Relaxed structures from a DFT study of C on Si's site at the 30° Shockley partial in Si (Fd-3m)

They can include metastable forms and reference structures, such as a clean host or a free molecule. Learned potentials proposed many of the starting structures, and made any amorphous part.

The defect in the dipole's cell (CSi575), relaxed in r2SCAN:
576
Lattice="20.5541 -18.8822 0.9265 19.5229 18.8822 -0.7957 0 0 15.3992" pbc="T T T"
Si 11.969 9.03 -0.318
Si 27.584 9.825 -0.264
Si 16.501 5.878 -0.152
Si 25.388 6.67 -0.175
Si 25.374 9.02 -0.184
Si 14.217 9.808 -0.202
Si 14.254 12.177 -0.181
Si 16.556 3.518 -0.087
Si 23.23 3.528 -0.072
Si 23.177 5.881 -0.125
Si 18.726 6.663 -0.124
Si 18.707 9.021 -0.138
Si 20.932 9.805 -0.134
Si 20.94 12.163 -0.105
Si 16.498 12.952 -0.115
Si 23.16 12.951 -0.132
Si 23.193 15.31 -0.066
Si 21.022 2.736 -0.047
Si 16.557 15.313 -0.041
Si 18.8 16.109 -0.016
Si 12.381 -0.413 0.14
Si 18.918 -0.406 0.08
Si 14.554 0.386 0.067
Si 21.122 0.381 0.06
Si 12.427 -2.782 0.266
Si 25.758 -2.747 0.252
Si 28.081 -6.659 0.402
Si 10.293 -6.036 0.436
Si 10.287 -3.727 0.436
Si 30.326 -3.444 0.444
Si 30.318 -5.836 0.503
Si 8.052 -6.725 0.555
Si 5.875 -2.765 0.672
Si 32.597 -2.716 0.829
Si 5.945 -0.381 0.85
Si 3.782 0.431 0.946
Si 39.551 -0.403 1.068
Si 37.359 0.399 1.121
Si 4.05 2.794 1.174
Si 6.324 3.54 1.246
Si 32.82 -0.374 1.283
Si 6.362 5.904 1.323
Si 33.117 3.61 1.435
Si 33.139 5.949 1.481
Si 8.613 6.651 1.521
Si 28.708 6.718 1.611
Si 28.705 9.057 1.637
Si 10.852 9.84 1.585
Si 9.184 -0.623 1.717
Si 10.946 2.695 1.678
Si 30.909 2.875 1.654
Si 13.131 5.879 1.679
Si 26.511 5.897 1.739
Si 15.351 9.027 1.734
Si 24.26 9.799 1.75
Si 13.172 3.515 1.76
Si 26.552 3.543 1.789
Si 19.844 5.876 1.811
Si 15.365 6.663 1.756
Si 22.062 6.661 1.801
Si 22.042 9.015 1.787
Si 17.586 9.807 1.782
Si 24.256 12.149 1.775
Si 17.606 12.168 1.812
Si 19.836 12.953 1.829
Si 28.83 -0.378 1.944
Si 24.48 0.388 1.939
Si 17.685 2.73 1.866
Si 24.353 2.742 1.853
Si 19.9 3.52 1.868
Si 19.886 15.312 1.901
Si 22.112 16.111 1.883
Si 15.599 -0.404 2.042
Si 22.276 -0.405 1.977
Si 11.245 0.367 2.035
Si 17.81 0.374 2.01
Si 17.964 -16.113 2.097
Si 20.188 -15.313 2.08
Si 20.182 -3.543 2.113
Si 15.73 -2.757 2.13
Si 22.398 -2.758 2.119
Si 20.238 -12.956 2.154
Si 15.827 -12.156 2.206
Si 22.464 -12.166 2.173
Si 15.832 -9.807 2.231
Si 22.477 -9.812 2.24
Si 18.045 -9.024 2.191
Si 24.706 -9.039 2.25
Si 18.017 -6.673 2.178
Si 24.703 -6.678 2.225
Si 13.576 -5.909 2.245
Si 20.234 -5.895 2.169
Si 13.532 -3.555 2.194
Si 26.901 -3.528 2.219
Si 26.935 -5.891 2.301
Si 9.171 -2.883 2.328
Si 29.125 -2.705 2.301
Si 30.891 0.615 2.266
Si 29.166 -9.849 2.415
Si 11.41 -9.065 2.359
Si 11.381 -6.727 2.373
Si 31.444 -6.659 2.463
Si 6.945 -5.955 2.5
Si 6.961 -3.614 2.546
Si 33.695 -5.905 2.662
Si 33.742 -3.539 2.738
Si 7.254 0.37 2.697
Si 36.011 -2.772 2.818
Si 2.714 -0.401 2.859
Si 0.525 0.406 2.913
Si 36.289 -0.416 3.04
Si 34.125 0.385 3.131
Si 7.473 2.712 3.15
Si 34.202 2.767 3.31
Si 32.039 6.72 3.428
Si 9.745 3.435 3.535
Si 29.797 3.719 3.546
Si 9.746 5.827 3.477
Si 29.796 6.028 3.547
Si 11.984 9.03 3.532
Si 11.983 6.649 3.577
Si 14.226 9.812 3.649
Si 27.589 9.81 3.586
Si 14.317 2.734 3.727
Si 27.657 2.769 3.716
Si 16.494 5.879 3.699
Si 23.185 5.878 3.723
Si 18.721 6.662 3.727
Si 25.396 6.672 3.672
Si 18.705 9.021 3.71
Si 25.374 9.023 3.665
Si 20.931 9.806 3.715
Si 14.251 12.182 3.674
Si 20.945 12.165 3.743
Si 16.494 12.954 3.74
Si 23.168 12.952 3.716
Si 27.697 0.4 3.841
Si 21.028 2.733 3.802
Si 16.545 3.52 3.766
Si 23.236 3.522 3.777
Si 16.546 15.315 3.818
Si 23.215 15.311 3.779
Si 18.786 16.109 3.84
Si 18.966 -0.426 3.93
Si 25.525 -0.402 3.913
Si 14.44 0.383 3.949
Si 21.162 0.378 3.901
Si 21.272 -16.106 3.999
Si 16.885 -15.31 4.046
Si 23.501 -15.279 4.04
Si 19.073 -2.79 4.048
Si 12.226 -0.429 4.046
Si 16.924 -12.954 4.113
Si 23.548 -12.902 4.131
Si 19.142 -12.164 4.091
Si 19.149 -9.807 4.116
Si 21.345 -6.683 4.106
Si 16.908 -5.894 4.106
Si 23.572 -5.905 4.137
Si 16.854 -3.545 4.055
Si 23.524 -3.549 4.067
Si 12.417 -2.776 4.123
Si 25.743 -2.75 4.106
Si 25.802 -12.177 4.169
Si 25.776 -9.815 4.218
Si 14.761 -9.029 4.188
Si 21.365 -9.029 4.209
Si 14.701 -6.682 4.159
Si 12.543 -9.831 4.258
Si 28.037 -9.04 4.319
Si 28.084 -6.661 4.253
Si 10.248 -5.915 4.294
Si 30.325 -5.842 4.35
Si 10.226 -3.554 4.301
Si 30.341 -3.453 4.289
Si 8.048 -6.725 4.408
Si 5.918 -2.789 4.513
Si 6.129 -0.425 4.636
Si 32.627 -2.731 4.66
Si 3.921 0.399 4.742
Si 30.936 0.613 4.722
Si 32.989 -0.398 5.032
Si 39.491 -0.404 4.957
Si 37.299 0.402 5.024
Si 4.078 2.765 5
Si 6.342 3.525 5.076
Si 6.377 5.894 5.162
Si 33.139 3.618 5.257
Si 33.152 5.955 5.329
Si 30.938 2.866 5.377
Si 8.624 6.648 5.364
Si 10.866 9.842 5.429
Si 10.92 2.681 5.544
Si 13.124 5.868 5.533
Si 28.7 6.721 5.509
Si 28.697 9.058 5.507
Si 13.157 3.5 5.615
Si 26.542 3.542 5.64
Si 26.503 5.896 5.596
Si 15.36 6.657 5.608
Si 22.063 6.661 5.646
Si 15.352 9.022 5.584
Si 22.039 9.015 5.636
Si 17.588 9.803 5.632
Si 24.256 9.797 5.6
Si 24.251 12.146 5.63
Si 28.986 -0.36 5.694
Si 17.687 2.736 5.708
Si 24.345 2.737 5.712
Si 19.902 3.523 5.714
Si 19.846 5.878 5.657
Si 17.61 12.164 5.659
Si 19.841 12.953 5.676
Si 19.894 15.312 5.744
Si 22.123 16.111 5.724
Si 15.634 -0.405 5.846
Si 17.832 0.381 5.824
Si 24.44 0.38 5.835
Si 20.182 -15.313 5.938
Si 22.245 -0.417 5.858
Si 17.957 -16.109 5.957
Si 20.239 -12.955 6.011
Si 18.022 -6.679 6.03
Si 13.536 -3.558 6.041
Si 20.195 -3.605 5.996
Si 15.734 -2.759 5.971
Si 22.388 -2.774 5.975
Si 11.089 0.348 5.987
Si 15.842 -12.147 6.054
Si 22.431 -12.089 6.075
Si 15.892 -9.804 6.112
Si 18.135 -9.021 6.09
Si 24.714 -6.674 6.077
Si 20.261 -5.985 6.071
Si 13.581 -5.91 6.087
Si 26.947 -5.881 6.148
Si 26.914 -3.516 6.064
Si 29.15 -2.692 6.136
Si 11.401 -9.068 6.177
Si 24.633 -9.028 6.15
Si 11.384 -6.731 6.174
Si 29.189 -9.851 6.252
Si 22.325 -9.698 6.322
Si 31.443 -6.657 6.316
Si 9.144 -2.873 6.306
Si 6.937 -5.958 6.355
Si 6.943 -3.62 6.425
Si 33.69 -5.898 6.519
Si 33.73 -3.529 6.603
Si 35.993 -2.764 6.677
Si 2.778 -0.4 6.655
Si 0.584 0.4 6.721
Si 7.089 0.397 6.651
Si 36.155 -0.399 6.934
Si 9.14 -0.62 6.961
Si 33.955 0.436 7.043
Si 7.444 2.728 7.02
Si 34.18 2.806 7.166
Si 9.741 5.831 7.33
Si 32.034 6.715 7.273
Si 9.73 3.443 7.392
Si 29.849 3.538 7.381
Si 29.834 5.902 7.387
Si 11.98 6.649 7.428
Si 11.985 9.029 7.381
Si 27.573 9.825 7.436
Si 16.5 5.883 7.548
Si 25.385 6.669 7.524
Si 25.367 9.019 7.516
Si 14.228 9.808 7.497
Si 14.257 12.177 7.519
Si 27.837 0.401 7.634
Si 14.331 2.734 7.574
Si 27.657 2.752 7.557
Si 16.553 3.525 7.614
Si 23.228 3.526 7.628
Si 23.174 5.879 7.575
Si 18.726 6.664 7.576
Si 18.706 9.022 7.562
Si 20.931 9.805 7.566
Si 20.939 12.163 7.595
Si 16.5 12.953 7.584
Si 23.159 12.95 7.569
Si 23.193 15.308 7.635
Si 25.621 -0.426 7.732
Si 21.02 2.734 7.653
Si 16.559 15.313 7.658
Si 18.801 16.109 7.684
Si 21.288 -16.115 7.838
Si 12.38 -0.412 7.84
Si 18.92 -0.414 7.779
Si 14.553 0.386 7.767
Si 21.12 0.379 7.76
Si 16.889 -15.278 7.9
Si 23.525 -15.319 7.858
Si 23.571 -12.96 7.936
Si 19.199 -12.087 7.936
Si 23.494 -3.601 7.912
Si 16.844 -3.546 7.904
Si 19.056 -2.772 7.877
Si 16.959 -12.903 7.963
Si 25.813 -12.185 8.004
Si 25.836 -9.815 8.031
Si 19.471 -9.699 7.961
Si 14.728 -9.035 8.016
C 21.369 -9.032 7.966
Si 21.36 -7.02 7.958
Si 14.691 -6.685 8.009
Si 23.527 -5.985 7.98
Si 16.903 -5.899 7.957
Si 12.424 -2.779 7.966
Si 25.73 -2.788 7.95
Si 12.509 -9.821 8.096
Si 28.077 -9.038 8.149
Si 28.088 -6.658 8.102
Si 10.291 -6.035 8.136
Si 10.284 -3.726 8.137
Si 30.329 -3.442 8.143
Si 30.323 -5.834 8.203
Si 8.05 -6.725 8.256
Si 5.876 -2.77 8.371
Si 32.6 -2.711 8.526
Si 5.949 -0.387 8.549
Si 3.784 0.417 8.641
Si 39.55 -0.404 8.767
Si 37.36 0.402 8.818
Si 4.059 2.774 8.859
Si 6.328 3.536 8.94
Si 32.824 -0.367 8.978
Si 6.368 5.901 9.015
Si 33.122 3.614 9.132
Si 33.147 5.953 9.176
Si 8.619 6.65 9.216
Si 28.704 6.717 9.309
Si 28.697 9.055 9.332
Si 10.868 9.841 9.279
Si 9.184 -0.622 9.418
Si 10.948 2.695 9.38
Si 30.912 2.876 9.35
Si 13.133 5.879 9.38
Si 26.508 5.893 9.437
Si 15.354 9.028 9.437
Si 13.173 3.515 9.461
Si 26.549 3.538 9.487
Si 19.843 5.877 9.511
Si 15.366 6.665 9.458
Si 22.061 6.662 9.501
Si 22.039 9.016 9.488
Si 17.588 9.808 9.484
Si 24.257 9.799 9.451
Si 24.255 12.149 9.476
Si 17.606 12.169 9.513
Si 19.836 12.954 9.529
Si 22.318 -9.709 9.619
Si 28.83 -0.38 9.643
Si 24.476 0.38 9.637
Si 17.683 2.734 9.561
Si 24.351 2.736 9.551
Si 19.899 3.521 9.567
Si 19.887 15.312 9.601
Si 22.112 16.111 9.584
Si 15.599 -0.405 9.74
Si 22.272 -0.416 9.673
Si 11.245 0.368 9.736
Si 17.807 0.378 9.701
Si 17.966 -16.11 9.794
Si 20.188 -15.315 9.774
Si 20.241 -12.959 9.842
Si 22.434 -12.099 9.81
Si 18.136 -9.022 9.844
Si 20.262 -5.983 9.823
Si 20.199 -3.602 9.779
Si 15.729 -2.759 9.826
Si 22.394 -2.772 9.813
Si 15.838 -12.149 9.899
Si 15.893 -9.805 9.897
Si 24.622 -9.036 9.884
Si 18.024 -6.679 9.883
Si 24.705 -6.684 9.913
Si 13.576 -5.908 9.941
Si 13.529 -3.554 9.892
Si 26.896 -3.533 9.915
Si 11.399 -9.066 10.048
Si 26.935 -5.894 9.997
Si 9.169 -2.883 10.028
Si 29.121 -2.707 9.997
Si 30.891 0.615 9.96
Si 29.191 -9.85 10.101
Si 11.38 -6.727 10.07
Si 31.448 -6.658 10.162
Si 6.943 -5.954 10.201
Si 6.96 -3.613 10.248
Si 33.698 -5.904 10.36
Si 33.743 -3.537 10.435
Si 7.254 0.37 10.397
Si 36.012 -2.771 10.516
Si 2.713 -0.401 10.558
Si 0.524 0.406 10.61
Si 36.29 -0.416 10.737
Si 34.125 0.385 10.83
Si 7.473 2.712 10.849
Si 34.202 2.767 11.008
Si 32.038 6.719 11.121
Si 9.744 3.435 11.235
Si 29.796 3.718 11.242
Si 9.747 5.827 11.176
Si 29.796 6.027 11.242
Si 11.985 9.03 11.233
Si 11.983 6.649 11.277
Si 27.588 9.81 11.285
Si 14.317 2.734 11.428
Si 27.657 2.769 11.413
Si 16.494 5.879 11.4
Si 23.185 5.878 11.422
Si 18.721 6.663 11.427
Si 25.396 6.672 11.371
Si 18.705 9.021 11.412
Si 25.373 9.023 11.364
Si 14.226 9.813 11.35
Si 20.931 9.807 11.417
Si 14.25 12.183 11.374
Si 20.945 12.165 11.443
Si 16.494 12.955 11.441
Si 23.168 12.953 11.417
Si 27.697 0.4 11.539
Si 21.028 2.733 11.499
Si 16.545 3.519 11.465
Si 23.236 3.522 11.474
Si 16.547 15.316 11.517
Si 23.214 15.313 11.481
Si 18.787 16.11 11.54
Si 18.967 -0.429 11.606
Si 25.525 -0.403 11.612
Si 14.44 0.383 11.647
Si 21.163 0.377 11.595
Si 21.272 -16.106 11.692
Si 16.885 -15.31 11.744
Si 23.501 -15.277 11.697
Si 21.364 -9.03 11.725
Si 16.854 -3.546 11.749
Si 19.073 -2.794 11.703
Si 12.226 -0.429 11.747
Si 16.924 -12.954 11.809
Si 23.549 -12.9 11.758
Si 19.141 -12.165 11.778
Si 19.149 -9.807 11.811
Si 25.777 -9.814 11.844
Si 14.759 -9.03 11.841
Si 21.344 -6.682 11.8
Si 16.907 -5.895 11.805
Si 23.571 -5.905 11.824
Si 23.524 -3.549 11.763
Si 12.417 -2.776 11.822
Si 25.743 -2.75 11.804
Si 25.802 -12.176 11.85
Si 12.542 -9.832 11.932
Si 14.701 -6.683 11.852
Si 28.084 -6.661 11.947
Si 28.038 -9.039 11.977
Si 10.248 -5.915 11.992
Si 30.325 -5.843 12.047
Si 10.226 -3.554 12
Si 30.34 -3.454 11.985
Si 8.048 -6.724 12.107
Si 5.916 -2.783 12.214
Si 6.124 -0.418 12.336
Si 32.626 -2.734 12.357
Si 3.917 0.415 12.438
Si 30.935 0.612 12.417
Si 32.985 -0.403 12.727
Si 39.492 -0.403 12.656
Si 37.298 0.399 12.722
Si 4.068 2.788 12.685
Si 6.337 3.531 12.771
Si 6.372 5.899 12.853
Si 33.135 3.614 12.954
Si 33.145 5.951 13.024
Si 30.935 2.865 13.073
Si 8.619 6.651 13.058
Si 10.852 9.842 13.122
Si 10.918 2.682 13.245
Si 13.122 5.869 13.234
Si 28.704 6.722 13.206
Si 28.704 9.059 13.201
Si 13.156 3.5 13.316
Si 26.545 3.546 13.338
Si 26.505 5.899 13.294
Si 15.359 6.656 13.309
Si 22.064 6.66 13.346
Si 15.349 9.022 13.287
Si 22.041 9.014 13.336
Si 17.586 9.804 13.334
Si 24.259 9.797 13.301
Si 24.252 12.146 13.33
Si 28.987 -0.359 13.392
Si 17.69 2.73 13.403
Si 24.348 2.742 13.409
Si 19.903 3.521 13.413
Si 19.847 5.877 13.357
Si 17.61 12.165 13.36
Si 19.841 12.955 13.376
Si 19.896 15.314 13.444
Si 22.124 16.119 13.424
Si 15.635 -0.405 13.544
Si 17.836 0.372 13.514
Si 24.445 0.388 13.533
Si 20.18 -15.312 13.634
Si 22.25 -0.407 13.554
Si 17.954 -16.114 13.655
Si 20.233 -12.955 13.7
Si 15.832 -12.154 13.748
Si 22.46 -12.161 13.712
Si 22.478 -9.806 13.702
Si 18.044 -9.023 13.744
Si 18.015 -6.673 13.734
Si 20.232 -5.897 13.722
Si 13.538 -3.559 13.738
Si 20.179 -3.546 13.662
Si 15.736 -2.758 13.667
Si 22.393 -2.76 13.669
Si 11.089 0.349 13.688
Si 15.832 -9.806 13.779
Si 24.707 -9.033 13.787
Si 24.71 -6.671 13.767
Si 13.581 -5.912 13.782
Si 26.944 -5.88 13.844
Si 26.916 -3.512 13.762
Si 29.152 -2.691 13.834
Si 29.17 -9.849 13.937
Si 11.409 -9.068 13.865
Si 11.384 -6.732 13.871
Si 31.439 -6.657 14.015
Si 9.144 -2.872 14.006
Si 6.938 -5.956 14.055
Si 6.942 -3.616 14.125
Si 33.686 -5.899 14.219
Si 33.728 -3.53 14.302
Si 35.992 -2.764 14.377
Si 2.778 -0.388 14.356
Si 0.582 0.405 14.422
Si 7.087 0.401 14.35
Si 36.152 -0.4 14.634
Si 9.138 -0.618 14.66
Si 33.944 0.421 14.743
Si 7.436 2.734 14.719
Si 34.159 2.783 14.866
Si 9.733 5.835 15.03
Si 32.036 6.717 14.972
Si 9.724 3.446 15.091
Si 29.854 3.545 15.08
Si 29.837 5.906 15.087
Si 11.974 6.65 15.128
Si 27.851 0.419 15.333
Si 14.332 2.733 15.273
Si 27.663 2.765 15.257
Si 25.638 -0.397 15.431
Si 21.286 -16.108 15.539
Si 16.862 -15.316 15.599
Si 23.523 -15.308 15.559
Si 23.573 -12.949 15.637
Si 19.132 -12.171 15.636
Si 16.843 -3.539 15.604
Si 23.533 -3.538 15.612
Si 19.052 -2.757 15.577
Si 16.911 -12.959 15.663
Si 25.816 -12.188 15.704
Si 19.15 -9.814 15.663
Si 25.829 -9.821 15.729
Si 14.715 -9.033 15.715
Si 21.371 -9.032 15.668
Si 14.685 -6.684 15.708
Si 21.355 -6.678 15.652
Si 16.894 -5.891 15.657
Si 23.58 -5.895 15.679
Si 12.503 -9.818 15.795
Si 28.067 -9.04 15.847
